Relaxed structures from a DFT study of S substituting for Ir at the metastable form of the coincidence interface of IrAl(110) with O-terminated α-quartz SiO2(0001)

They can include metastable forms and reference structures, such as a clean host or a free molecule. Learned potentials proposed many of the starting structures, and made any amorphous part.

A periodic cell (Al63Ir62O72SSi30), relaxed in r2SCAN with the first 38 atoms held:
228
Lattice="0 8.4671 0 -14.9678 0 0 -0.5957 -0.9874 24.3808" pbc="T T T"
Al -13.239 5.797 0.033
Ir -11.657 3.868 0.146
Al -4.309 5.951 0.081
Ir -5.744 3.912 0.221
Ir -14.895 3.961 0.208
Ir -8.651 4.042 0.193
Ir -2.749 4.044 0.239
Ir -8.664 8.09 0.151
Ir -14.698 8.233 0.214
Ir -11.919 8.235 0.2
Ir -2.847 8.153 0.22
Ir -5.692 8.268 0.215
Si -12.256 1.557 21.5
Si -9.775 5.786 21.554
Si -14.774 5.717 21.72
Si -7.332 1.705 21.752
Si -2.222 1.683 21.795
Si -4.748 5.97 21.777
O -13.635 0.93 21.986
O -1.036 4.882 22.315
O -11.019 5.281 22.415
O -5.954 1.797 22.627
O -8.52 5.962 22.594
O -3.39 6.124 22.657
O -8.517 1.455 22.835
O -11.308 1.643 22.833
O -3.344 1.231 22.923
O -0.981 1.627 22.895
O -5.862 5.511 22.922
O -13.757 5.891 22.994
Al -14.227 0.885 23.607
Al -2.142 5.131 23.638
Al -4.931 0.855 23.801
Al -7.631 5.021 23.814
Al -10.921 5.033 24.148
Al -10.831 0.613 24.221
Al -1.972 0.691 24.34
Al -7.91 0.736 24.374
Al -13.242 3.76 2.09
Al -10.241 3.787 2.134
Al -10.269 8.01 2.077
Ir -14.773 1.708 2.199
Ir -11.746 1.666 2.181
Ir -8.777 1.659 2.152
Ir -5.777 1.685 2.218
Ir -2.787 1.676 2.196
Al -7.262 3.799 2.176
Al -4.269 3.779 2.198
Al -1.302 3.812 2.23
Ir -14.748 5.905 2.189
Ir -11.767 5.898 2.157
Ir -8.781 5.913 2.182
Ir -5.781 5.912 2.201
Ir -2.769 5.934 2.246
Al -13.28 8.036 2.216
Al -7.261 8.006 2.17
Al -4.277 8.039 2.228
Al -1.272 8.016 2.151
Al -13.257 1.681 4.243
Al -10.283 1.671 4.228
Al -13.274 5.908 4.242
Al -10.267 5.91 4.233
Al -7.286 5.914 4.249
Al -7.273 1.677 4.251
Al -4.274 1.682 4.28
Al -1.291 1.683 4.257
Ir -14.749 3.788 4.304
Ir -11.767 3.792 4.267
Ir -8.774 3.775 4.273
Ir -5.773 3.797 4.309
Ir -2.787 3.8 4.324
Al -4.275 5.921 4.272
Al -1.267 5.922 4.29
Ir -14.765 8.033 4.311
Ir -11.766 8.004 4.28
Ir -8.781 8.031 4.277
Ir -5.779 8.023 4.312
Ir -2.77 8.031 4.333
Ir -11.769 1.661 6.342
Ir -8.776 5.894 6.34
Ir -14.758 1.665 6.373
Ir -8.786 1.673 6.352
Ir -5.772 1.675 6.377
Ir -2.778 1.686 6.394
Al -13.256 3.79 6.407
Al -10.281 3.781 6.398
Al -7.272 3.788 6.394
Al -1.273 3.795 6.422
Ir -14.75 5.905 6.403
Ir -11.782 5.89 6.362
Ir -5.77 5.907 6.378
Ir -2.77 5.91 6.404
Al -13.271 8.016 6.441
Al -10.292 8.018 6.392
Al -7.279 8.027 6.41
Al -4.257 8.035 6.434
Al -4.28 3.796 6.45
Al -1.282 8.031 6.48
Al -10.268 5.899 8.426
Ir -8.8 8.031 8.422
Al -13.247 1.654 8.476
Al -10.308 1.658 8.502
Al -7.286 1.668 8.463
Al -4.268 1.688 8.549
Ir -14.754 3.756 8.455
Ir -11.757 3.758 8.454
Ir -8.743 3.797 8.479
Ir -5.821 3.81 8.509
Ir -2.761 3.805 8.505
Al -7.291 5.937 8.475
Al -4.253 5.93 8.517
Ir -14.751 8.022 8.515
Ir -11.757 8.013 8.456
Ir -5.766 8.04 8.46
Ir -2.798 8.058 8.517
Al -1.314 1.661 8.559
Al -13.295 5.91 8.608
Al -1.254 5.923 8.582
Ir -8.844 1.585 10.491
Ir -14.707 1.658 10.528
Ir -5.79 1.659 10.512
Ir -11.696 5.843 10.493
Ir -8.791 6.009 10.484
Ir -5.817 5.966 10.478
Al -7.304 -0.39 10.634
Ir -11.821 1.717 10.594
Al -10.2 3.82 10.636
Ir -2.758 6.058 10.591
Ir -2.842 1.717 10.69
Al -4.286 3.912 10.668
Ir -14.75 6.186 10.741
Ir -7.339 3.767 10.884
Ir -1.101 3.926 10.864
Al -13.375 3.841 11.114
Al -10.386 7.883 11.182
Al -4.423 7.888 11.289
Al -1.393 -0.299 11.367
S -13.325 0.444 11.821
Al -7.235 5.772 12.513
Al -10.008 1.63 12.602
Al -4.552 1.65 12.622
Al -12.828 5.984 12.606
Al -1.182 2.286 12.843
Al -1.916 5.291 12.819
O -10.406 -0.074 13.032
O -13.127 4.205 12.984
O -4.814 -0.084 13.125
O -1.179 0.33 13.132
O -7.572 4.135 13.102
O -2.305 3.752 13.704
O -6.881 6.828 13.808
O -14.873 2.51 14.021
O -9.556 2.547 13.959
O -2.032 6.513 14.04
O -12.19 6.689 14.026
O -4.554 2.526 14.08
Si -5.863 -0.54 14.344
Si -13.806 3.623 14.396
Si -8.487 3.666 14.374
Si -11.176 7.857 14.409
Si -1.373 -0.575 14.513
Si -3.536 3.528 14.78
O -6.696 0.744 14.863
O -9.268 4.968 14.927
O -11.966 0.652 15.018
O -14.519 4.94 15.024
O -4.303 4.895 15.14
O -2.279 0.423 15.41
O -12.671 3.105 15.438
O -15.046 7.478 15.43
O -7.47 3.163 15.528
O -10.03 7.402 15.452
O -4.984 7.39 15.585
Si -6.967 1.747 16.107
O -2.836 2.931 16.102
Si -9.518 6.022 16.121
Si -12.114 1.768 16.174
Si -14.596 6.087 16.161
Si -4.537 6.014 16.283
Si -2.245 1.513 16.598
O -10.671 2.002 16.865
O -13.163 6.288 16.867
O -8.15 6.283 16.935
O -5.606 1.966 16.955
O -8.129 1.166 17.071
O -0.756 1.751 17.131
O -10.652 5.464 17.126
O -3.173 6.282 17.079
O -13.15 1.262 17.314
O -5.654 5.532 17.341
O -0.68 5.594 17.303
O -3.226 1.006 17.771
Si -9.526 1.403 17.846
Si -12.048 5.72 17.892
Si -7.104 5.706 18.018
Si -14.517 1.44 18.15
Si -2.062 5.771 18.117
Si -4.705 1.484 18.203
O -9.951 -0.03 18.458
O -12.495 4.307 18.53
O -7.56 4.261 18.564
O -2.552 4.406 18.85
O -5.402 0.214 18.882
O -14.871 0.096 18.979
O -9.335 2.434 19.078
O -11.878 6.798 19.079
O -14.404 2.661 19.198
O -4.553 2.694 19.263
O -7.039 6.701 19.299
O -1.911 6.886 19.267
Si -10.86 -0.574 19.682
Si -8.485 3.631 19.727
Si -13.347 3.741 19.779
Si -3.556 3.762 19.938
Si -6.253 -0.552 19.997
Si -0.962 -0.529 20.024
O -11.643 0.67 20.308
O -9.448 4.746 20.354
O -14.144 4.964 20.451
O -4.51 4.87 20.633
O -7.27 0.458 20.722
O -1.942 0.599 20.659
O -12.412 3.049 20.888
O -7.539 3.069 20.922
O -9.98 7.228 20.852
O -2.672 3.043 21.096
O -5.215 7.356 21.12
O -15.188 7.196 21.236

A periodic cell (Al63Ir62O72SSi30), relaxed in r2SCAN with the first 38 atoms held:
228
Lattice="0 8.4671 0 -14.9678 0 0 -0.5957 -0.9874 24.3808" pbc="T T T"
Al -13.239 5.797 0.033
Ir -11.657 3.868 0.146
Al -4.309 5.951 0.081
Ir -5.744 3.912 0.221
Ir -14.895 3.961 0.208
Ir -8.651 4.042 0.193
Ir -2.749 4.044 0.239
Ir -8.664 8.09 0.151
Ir -14.698 8.233 0.214
Ir -11.919 8.235 0.2
Ir -2.847 8.153 0.22
Ir -5.692 8.268 0.215
Si -12.256 1.557 21.5
Si -9.775 5.786 21.554
Si -14.774 5.717 21.72
Si -7.332 1.705 21.752
Si -2.222 1.683 21.795
Si -4.748 5.97 21.777
O -13.635 0.93 21.986
O -1.036 4.882 22.315
O -11.019 5.281 22.415
O -5.954 1.797 22.627
O -8.52 5.962 22.594
O -3.39 6.124 22.657
O -8.517 1.455 22.835
O -11.308 1.643 22.833
O -3.344 1.231 22.923
O -0.981 1.627 22.895
O -5.862 5.511 22.922
O -13.757 5.891 22.994
Al -14.227 0.885 23.607
Al -2.142 5.131 23.638
Al -4.931 0.855 23.801
Al -7.631 5.021 23.814
Al -10.921 5.033 24.148
Al -10.831 0.613 24.221
Al -1.972 0.691 24.34
Al -7.91 0.736 24.374
Ir -8.776 1.664 2.15
Al -13.242 3.766 2.09
Al -10.24 3.793 2.131
Al -10.268 8.016 2.074
Al -1.271 8.023 2.149
Ir -14.772 1.714 2.201
Ir -11.746 1.671 2.181
Ir -5.774 1.69 2.215
Ir -2.784 1.682 2.196
Al -7.26 3.804 2.173
Al -4.267 3.785 2.198
Al -1.301 3.817 2.23
Ir -14.749 5.91 2.186
Ir -11.765 5.905 2.151
Ir -8.778 5.92 2.175
Ir -5.779 5.917 2.198
Ir -2.768 5.94 2.244
Al -13.28 8.044 2.214
Al -7.258 8.012 2.168
Al -4.276 8.045 2.226
Al -13.258 1.694 4.245
Al -10.283 1.681 4.225
Al -7.271 1.685 4.245
Al -13.273 5.917 4.233
Al -10.26 5.919 4.221
Al -7.284 5.922 4.243
Al -4.271 1.69 4.278
Al -1.287 1.695 4.261
Ir -14.75 3.799 4.303
Ir -11.765 3.806 4.261
Ir -8.771 3.784 4.265
Ir -5.771 3.804 4.305
Ir -2.784 3.807 4.325
Al -4.273 5.929 4.266
Al -1.267 5.93 4.284
Ir -14.764 8.047 4.311
Ir -11.763 8.014 4.275
Ir -8.778 8.04 4.272
Ir -5.777 8.03 4.307
Ir -2.767 8.04 4.33
Ir -11.767 1.679 6.34
Ir -8.782 1.685 6.344
Ir -11.769 5.905 6.339
Ir -8.773 5.904 6.332
Ir -14.757 1.69 6.392
Ir -5.771 1.683 6.37
Ir -2.775 1.698 6.396
Al -13.268 3.8 6.403
Al -10.275 3.792 6.383
Al -7.27 3.799 6.388
Al -4.279 3.805 6.445
Al -1.264 3.807 6.439
Ir -14.749 5.917 6.389
Ir -5.768 5.915 6.37
Ir -2.77 5.918 6.397
Al -13.255 8.036 6.426
Al -10.284 8.034 6.384
Al -7.277 8.036 6.404
Al -4.255 8.043 6.43
Al -1.285 8.046 6.473
Ir -11.764 3.802 8.415
Al -10.253 5.918 8.43
Ir -11.729 8.021 8.448
Ir -8.793 8.042 8.417
Al -13.245 1.677 8.5
Al -10.301 1.681 8.493
Al -7.285 1.676 8.451
Al -4.275 1.697 8.534
Ir -14.742 3.816 8.511
Ir -8.747 3.808 8.473
Ir -5.824 3.816 8.501
Ir -2.772 3.82 8.504
Al -13.264 5.934 8.531
Al -7.289 5.948 8.462
Al -4.256 5.943 8.512
Ir -14.73 8.046 8.462
Ir -5.767 8.045 8.454
Ir -2.799 8.066 8.511
Al -1.31 1.688 8.57
Al -1.271 5.951 8.566
Ir -14.747 1.584 10.511
Ir -8.826 1.595 10.478
Ir -5.801 1.653 10.504
Ir -11.754 1.771 10.539
Ir -11.708 5.841 10.486
Ir -8.76 6.011 10.477
Ir -5.824 5.964 10.473
Al -7.309 -0.387 10.634
Al -10.218 3.833 10.613
Ir -2.767 6.05 10.596
Ir -14.727 6.096 10.57
Ir -2.901 1.682 10.68
Al -4.293 3.908 10.665
Ir -7.339 3.763 10.873
Ir -1.175 3.831 10.901
Al -13.458 3.769 11.127
Al -10.382 7.905 11.104
Al -4.458 7.875 11.289
S -14.011 -0.373 11.467
Al -1.571 -0.31 11.45
Al -7.231 5.756 12.512
Al -4.598 1.633 12.626
Al -10.028 1.663 12.569
Al -12.253 5.633 12.74
Al -1.986 5.212 12.82
Al -1.213 2.283 12.89
O -10.47 -0.034 12.992
O -13.073 4.086 13.046
O -4.843 -0.102 13.131
O -7.561 4.121 13.111
O -1.345 0.36 13.201
O -2.332 3.696 13.76
O -6.903 6.807 13.818
O -9.576 2.563 13.944
O -14.873 2.443 14.046
O -2.026 6.466 14.018
O -4.594 2.493 14.095
O -12.006 6.577 14.119
Si -5.883 -0.566 14.355
Si -13.819 3.554 14.446
Si -8.487 3.66 14.376
Si -11.103 7.862 14.42
Si -1.42 7.851 14.548
Si -3.571 3.47 14.822
O -6.71 0.718 14.886
O -9.265 4.972 14.927
O -14.521 4.883 15.05
O -11.974 0.587 15.052
O -4.316 4.848 15.182
O -15.053 7.437 15.406
O -9.899 7.463 15.424
O -2.317 0.308 15.525
O -12.682 3.049 15.488
O -7.486 3.142 15.536
O -5 7.351 15.587
Si -6.964 1.733 16.121
O -2.865 2.854 16.128
Si -9.481 6.053 16.11
Si -12.112 1.711 16.205
Si -14.605 6.058 16.158
Si -4.541 5.99 16.304
Si -2.257 1.455 16.652
O -10.662 1.965 16.872
O -13.177 6.279 16.867
O -8.116 6.271 16.937
O -5.593 1.956 16.955
O -8.11 1.162 17.107
O -0.755 1.723 17.141
O -10.651 5.533 17.096
O -3.169 6.275 17.079
O -13.144 1.207 17.347
O -0.686 5.578 17.308
O -5.636 5.517 17.388
O -3.225 0.994 17.853
Si -9.517 1.389 17.864
Si -12.045 5.735 17.884
Si -7.097 5.689 18.04
Si -2.066 5.758 18.123
Si -14.515 1.425 18.166
Si -4.72 1.477 18.227
O -9.938 -0.047 18.47
O -12.466 4.316 18.532
O -7.569 4.242 18.563
O -2.57 4.391 18.842
O -5.439 0.205 18.878
O -14.878 0.093 19.005
O -9.35 2.427 19.092
O -11.888 6.808 19.077
O -14.39 2.672 19.182
O -4.585 2.691 19.285
O -7.052 6.679 19.326
O -1.912 6.867 19.277
Si -10.863 -0.576 19.688
Si -8.494 3.625 19.733
Si -13.334 3.749 19.774
Si -3.569 3.755 19.94
Si -6.268 -0.563 20.008
Si -0.974 -0.538 20.036
O -11.643 0.674 20.305
O -9.45 4.749 20.35
O -14.14 4.968 20.446
O -4.512 4.872 20.633
O -7.281 0.453 20.729
O -1.956 0.588 20.666
O -12.411 3.049 20.887
O -7.541 3.069 20.924
O -9.987 7.229 20.859
O -2.673 3.04 21.091
O -5.215 7.358 21.122
O -15.194 7.197 21.248

A slab (Al63Ir62O72SSi30), relaxed in r2SCAN with the first 38 atoms held:
228
Lattice="0 8.4671 0 -14.9678 0 0 0 0 36.99" pbc="T T F"
Si -12.256 1.557 15.006
Si -9.775 5.786 15.06
Si -14.774 5.717 15.226
Si -7.332 1.705 15.258
Si -2.222 1.683 15.301
Si -4.748 5.97 15.283
O -13.635 0.93 15.491
O -1.036 4.882 15.821
O -11.019 5.281 15.92
O -5.954 1.797 16.132
O -8.52 5.962 16.1
O -3.39 6.124 16.163
O -8.517 1.455 16.341
O -11.308 1.643 16.339
O -3.344 1.231 16.429
O -0.981 1.627 16.401
O -5.862 5.511 16.428
O -13.757 5.891 16.5
Al -14.227 0.885 17.113
Al -2.142 5.131 17.144
Al -4.931 0.855 17.307
Al -7.631 5.021 17.32
Al -10.831 0.613 17.726
Al -10.921 5.033 17.654
Al -1.972 0.691 17.846
Al -7.91 0.736 17.88
Al -13.835 4.81 17.919
Ir -12.252 2.88 18.032
Al -4.904 4.964 17.968
Ir -9.26 7.102 18.038
Ir -6.34 2.924 18.108
Ir -0.523 2.973 18.095
Ir -9.247 3.054 18.079
Ir -3.344 3.057 18.126
Ir -12.515 7.248 18.087
Ir -3.443 7.165 18.106
Ir -0.326 7.245 18.101
Ir -6.288 7.28 18.102
O -8.825 2.95 6.508
O -11.393 7.229 6.536
O -6.11 7.23 6.503
O -13.981 2.893 6.64
O -3.602 3.05 6.624
O -1.386 7.303 6.615
O -4.643 2.227 7.545
O -7.114 6.481 7.523
O -9.701 2.215 7.649
O -12.214 6.388 7.643
O -2.299 6.43 7.619
O -14.851 2.109 7.75
Si -8.729 3.462 8.039
Si -6.168 7.695 8.049
Si -11.306 7.661 8.092
Si -13.902 3.358 8.188
Si -3.752 3.425 8.189
Si -1.387 7.648 8.194
O -6.808 0.614 8.499
O -9.347 4.847 8.512
O -12.014 0.505 8.649
O -14.562 4.717 8.693
O -4.456 4.767 8.683
O -2.09 0.484 8.782
O -7.456 3.128 8.975
O -9.995 7.358 8.987
O -12.625 3.03 9.115
O -5.001 7.324 9.1
O -0.148 7.266 9.152
O -2.62 3.029 9.269
Si -6.962 1.737 9.639
Si -9.467 5.978 9.652
Si -12.073 1.656 9.774
Si -14.563 5.89 9.799
Si -4.509 5.942 9.779
Si -2.112 1.63 9.909
O -10.605 1.928 10.39
O -5.557 2.005 10.402
O -13.078 6.161 10.364
O -8.035 6.237 10.364
O -3.053 6.183 10.44
O -0.65 1.861 10.548
O -8.054 1.227 10.711
O -10.539 5.471 10.752
O -13.094 1.18 10.941
O -5.55 5.531 10.949
O -0.587 5.447 11.011
O -3.147 1.182 11.08
Si -9.485 1.392 11.429
Si -11.977 5.677 11.45
Si -7.044 5.706 11.53
Si -4.631 1.5 11.63
Si -2.055 5.718 11.626
Si -14.516 1.445 11.659
O -9.9 8.418 12.018
O -12.432 4.272 12.089
O -7.538 4.276 12.092
O -5.272 0.187 12.311
O -2.618 4.384 12.342
O -0.016 0.109 12.436
O -9.353 2.457 12.634
O -11.878 6.803 12.601
O -14.395 2.652 12.723
O -1.998 6.885 12.739
O -4.547 2.647 12.768
O -7.025 6.763 12.759
Si -10.857 7.893 13.214
Si -13.339 3.731 13.31
Si -8.476 3.652 13.253
Si -6.181 7.951 13.444
Si -3.587 3.738 13.456
Si -1.028 7.921 13.506
O -11.647 0.684 13.802
O -9.444 4.783 13.838
O -14.136 4.96 13.962
O -7.189 0.518 14.16
O -1.986 0.582 14.169
O -4.539 4.838 14.159
O -12.412 3.055 14.429
O -9.993 7.245 14.399
O -7.553 3.094 14.463
O -2.668 3.042 14.599
O -5.19 7.35 14.589
O -0.245 7.177 14.692
Ir -9.374 0.673 20.048
Al -13.834 2.776 19.977
Al -10.836 2.801 20.023
Al -10.862 7.022 19.962
Al -1.87 7.029 20.026
Ir -12.334 0.681 20.074
Ir -6.383 0.697 20.109
Ir -3.39 0.693 20.077
Ir -0.397 0.725 20.077
Al -7.862 2.813 20.067
Al -4.872 2.792 20.084
Al -1.897 2.827 20.113
Ir -12.358 4.91 20.053
Ir -9.381 4.925 20.082
Ir -6.383 4.924 20.095
Ir -3.37 4.945 20.134
Ir -0.374 4.919 20.068
Al -13.868 7.049 20.096
Al -7.864 7.017 20.057
Al -4.879 7.052 20.107
Al -13.841 0.703 22.121
Al -10.873 0.687 22.13
Al -7.88 0.691 22.147
Al -1.891 0.703 22.12
Al -13.866 4.921 22.132
Al -10.865 4.923 22.146
Al -7.891 4.926 22.149
Al -4.881 0.699 22.16
Ir -12.354 2.811 22.172
Ir -9.374 2.789 22.183
Ir -6.377 2.809 22.21
Ir -3.389 2.815 22.209
Ir -0.372 2.81 22.177
Al -4.876 4.93 22.158
Al -1.855 4.933 22.171
Ir -12.352 7.02 22.174
Ir -9.382 7.043 22.18
Ir -6.383 7.035 22.197
Ir -3.375 7.043 22.2
Ir -0.389 7.05 22.165
Ir -0.383 0.692 24.211
Ir -12.353 0.684 24.258
Ir -9.381 0.675 24.279
Ir -6.38 0.685 24.279
Ir -3.385 0.692 24.266
Al -13.853 2.817 24.292
Al -10.868 2.8 24.314
Al -7.884 2.798 24.293
Al -4.869 2.809 24.34
Al -1.867 2.819 24.285
Ir -12.374 4.909 24.291
Ir -9.372 4.917 24.269
Ir -6.37 4.92 24.282
Ir -3.367 4.927 24.294
Ir -0.371 4.927 24.275
Al -13.854 7.032 24.264
Al -10.889 7.032 24.307
Al -7.874 7.042 24.283
Al -4.88 7.042 24.29
Al -1.875 7.041 24.274
Al -13.853 0.706 26.334
Ir -0.387 2.822 26.34
Ir -9.369 7.041 26.349
Ir -0.377 7.064 26.303
Al -7.879 0.683 26.416
Al -4.896 0.707 26.416
Al -1.867 0.707 26.355
Ir -12.373 2.799 26.39
Ir -9.35 2.788 26.388
Ir -6.4 2.798 26.388
Ir -3.344 2.79 26.401
Al -10.885 4.906 26.386
Al -7.856 4.927 26.374
Al -4.827 4.918 26.406
Ir -12.406 7.043 26.39
Ir -6.362 7.051 26.373
Ir -3.378 7.073 26.35
Al -10.881 0.696 26.466
Al -1.828 4.921 26.488
Al -13.934 4.966 26.68
Ir -0.376 0.67 28.334
Ir -9.294 4.943 28.374
Ir -6.366 4.982 28.396
Al -10.823 6.954 28.424
Ir -12.451 0.639 28.477
Ir -9.377 0.611 28.532
Ir -6.365 0.619 28.519
Ir -3.379 0.703 28.467
Al -4.922 2.879 28.531
Ir -12.214 4.838 28.511
Ir -3.325 4.974 28.452
Al -1.89 7.08 28.486
Al -10.807 2.752 28.627
Al -13.935 2.852 28.61
Al -7.871 7.046 28.636
Al -4.834 6.996 28.564
Ir -7.857 2.776 28.83
Ir -1.562 3.09 28.809
Ir -14.326 6.723 28.773
Al -0.74 5.022 29.805
Al -1.759 1.243 30.291
Al -10.944 0.259 30.384
Al -4.88 0.687 30.412
Al -7.831 4.582 30.359
Al -12.507 6.422 30.448
S -14.641 6.525 31.216

A slab (Al63Ir63O72Si30), relaxed in r2SCAN with the first 38 atoms held:
228
Lattice="0 8.4671 0 -14.9678 0 0 0 0 36.99" pbc="T T F"
Si -12.256 1.557 15.006
Si -9.775 5.786 15.06
Si -14.774 5.717 15.226
Si -7.332 1.705 15.258
Si -2.222 1.683 15.301
Si -4.748 5.97 15.283
O -13.635 0.93 15.491
O -1.036 4.882 15.821
O -11.019 5.281 15.92
O -5.954 1.797 16.132
O -8.52 5.962 16.1
O -3.39 6.124 16.163
O -8.517 1.455 16.341
O -11.308 1.643 16.339
O -3.344 1.231 16.429
O -0.981 1.627 16.401
O -5.862 5.511 16.428
O -13.757 5.891 16.5
Al -14.227 0.885 17.113
Al -2.142 5.131 17.144
Al -4.931 0.855 17.307
Al -7.631 5.021 17.32
Al -10.831 0.613 17.726
Al -10.921 5.033 17.654
Al -1.972 0.691 17.846
Al -7.91 0.736 17.88
Al -13.835 4.81 17.919
Ir -12.252 2.88 18.032
Al -4.904 4.964 17.968
Ir -9.26 7.102 18.038
Ir -6.34 2.924 18.108
Ir -0.523 2.973 18.095
Ir -9.247 3.054 18.079
Ir -3.344 3.057 18.126
Ir -12.515 7.248 18.087
Ir -3.443 7.165 18.106
Ir -0.326 7.245 18.101
Ir -6.288 7.28 18.102
O -8.826 2.95 6.511
O -11.393 7.229 6.538
O -6.11 7.23 6.505
O -13.982 2.893 6.642
O -3.603 3.051 6.626
O -1.386 7.302 6.617
O -4.644 2.227 7.547
O -7.115 6.482 7.525
O -12.215 6.389 7.646
O -2.3 6.43 7.622
O -9.701 2.216 7.651
O -14.852 2.111 7.752
Si -8.73 3.463 8.041
Si -11.306 7.661 8.094
Si -6.169 7.695 8.052
Si -13.902 3.359 8.189
Si -3.754 3.426 8.191
Si -1.388 7.649 8.197
O -6.808 0.614 8.501
O -9.348 4.848 8.514
O -12.014 0.506 8.651
O -14.562 4.718 8.695
O -4.458 4.767 8.685
O -2.092 0.485 8.783
O -7.457 3.129 8.977
O -9.995 7.358 8.989
O -12.626 3.03 9.117
O -5.003 7.325 9.104
O -0.15 7.267 9.156
O -2.622 3.029 9.272
Si -6.963 1.738 9.64
Si -9.468 5.979 9.654
Si -12.073 1.657 9.775
Si -14.564 5.89 9.801
Si -4.51 5.942 9.782
Si -2.114 1.63 9.911
O -10.606 1.929 10.392
O -5.558 2.005 10.403
O -13.079 6.162 10.367
O -8.035 6.237 10.366
O -3.054 6.184 10.441
O -0.651 1.861 10.549
O -8.055 1.228 10.713
O -10.539 5.472 10.754
O -13.095 1.181 10.942
O -0.588 5.446 11.013
O -5.55 5.531 10.953
O -3.148 1.181 11.082
Si -9.486 1.392 11.43
Si -11.978 5.677 11.452
Si -7.045 5.705 11.532
Si -4.632 1.498 11.632
Si -2.056 5.717 11.627
Si -14.517 1.444 11.66
O -9.902 8.417 12.017
O -12.434 4.271 12.089
O -7.54 4.275 12.091
O -5.274 0.185 12.31
O -2.621 4.382 12.342
O -0.017 0.108 12.435
O -9.354 2.455 12.637
O -11.879 6.801 12.604
O -14.397 2.651 12.726
O -1.999 6.882 12.742
O -4.548 2.644 12.771
O -7.026 6.761 12.763
Si -10.858 7.892 13.215
Si -13.34 3.731 13.311
Si -8.477 3.651 13.254
Si -6.182 7.95 13.445
Si -3.588 3.737 13.457
Si -1.029 7.92 13.506
O -11.647 0.684 13.802
O -9.444 4.783 13.837
O -14.136 4.961 13.961
O -7.189 0.519 14.159
O -1.986 0.582 14.169
O -4.54 4.838 14.159
O -12.412 3.055 14.429
O -9.993 7.245 14.399
O -7.553 3.095 14.464
O -2.668 3.043 14.6
O -5.19 7.35 14.59
O -0.245 7.177 14.693
Ir -9.373 0.67 20.046
Al -13.835 2.768 19.978
Al -10.837 2.796 20.022
Ir -12.359 4.906 20.049
Al -10.863 7.02 19.958
Al -1.87 7.024 20.028
Ir -12.338 0.677 20.076
Ir -6.378 0.694 20.109
Ir -3.385 0.687 20.082
Ir -0.398 0.717 20.089
Al -7.859 2.807 20.064
Al -4.868 2.786 20.084
Al -1.898 2.818 20.116
Ir -9.377 4.922 20.075
Ir -6.381 4.92 20.093
Ir -3.37 4.94 20.132
Ir -0.375 4.913 20.074
Al -13.87 7.046 20.097
Al -7.86 7.015 20.053
Al -4.876 7.048 20.109
Al -13.843 0.696 22.132
Al -10.876 0.683 22.128
Al -7.874 0.686 22.14
Al -1.888 0.693 22.136
Al -13.864 4.912 22.123
Al -10.852 4.918 22.123
Al -7.89 4.921 22.143
Al -4.874 0.69 22.164
Ir -12.357 2.806 22.173
Ir -9.371 2.784 22.177
Ir -6.372 2.803 22.208
Ir -3.387 2.803 22.217
Ir -0.375 2.796 22.195
Al -4.878 4.923 22.154
Al -1.866 4.923 22.162
Ir -12.353 7.015 22.171
Ir -9.378 7.041 22.173
Ir -6.382 7.029 22.197
Ir -3.371 7.035 22.207
Ir -0.389 7.043 22.182
Ir -12.356 0.675 24.261
Ir -9.374 0.677 24.27
Ir -6.375 0.676 24.275
Ir -3.377 0.674 24.283
Ir -0.382 0.676 24.262
Al -13.864 2.795 24.306
Al -10.864 2.792 24.299
Al -7.872 2.796 24.284
Al -4.866 2.796 24.346
Al -1.875 2.797 24.307
Ir -12.358 4.911 24.266
Ir -9.373 4.912 24.264
Ir -6.378 4.915 24.277
Ir -3.371 4.918 24.286
Ir -0.379 4.915 24.27
Al -13.856 7.033 24.274
Al -10.863 7.035 24.286
Al -7.884 7.035 24.289
Al -4.88 7.034 24.29
Al -1.869 7.035 24.309
Al -13.862 0.686 26.388
Al -10.856 0.689 26.442
Al -7.868 0.678 26.4
Al -4.903 0.7 26.416
Al -1.855 0.682 26.398
Ir -12.358 2.767 26.375
Ir -9.339 2.794 26.372
Ir -6.405 2.797 26.392
Ir -3.351 2.784 26.407
Ir -0.389 2.801 26.391
Al -13.829 4.912 26.384
Al -10.887 4.912 26.387
Al -7.88 4.93 26.391
Al -4.871 4.907 26.375
Al -1.871 4.918 26.42
Ir -9.383 7.046 26.365
Ir -6.373 7.046 26.368
Ir -0.355 7.03 26.365
Ir -12.366 7.064 26.36
Ir -3.393 7.054 26.364
Ir -0.366 0.668 28.409
Ir -12.366 4.911 28.397
Ir -3.389 4.949 28.414
Ir -0.324 4.949 28.4
Ir -9.366 4.989 28.407
Ir -6.392 4.973 28.402
Ir -9.35 0.617 28.499
Ir -6.369 0.635 28.518
Ir -12.371 0.726 28.502
Ir -3.396 0.687 28.454
Al -10.776 2.87 28.541
Al -1.963 7.04 28.537
Al -4.897 2.869 28.571
Al -10.897 6.981 28.556
Al -4.875 6.979 28.556
Al -7.863 7.051 28.62
Al -13.989 2.806 28.659
Al -13.806 7.039 28.735
Ir -7.884 2.784 28.821
Ir -1.85 2.837 29.096
Al -4.869 0.632 30.424
Al -10.853 0.691 30.361
Al -7.878 4.588 30.353
Al -1.832 4.953 30.39
Al -1.797 0.766 30.473
Ir -0.6 7.086 30.477
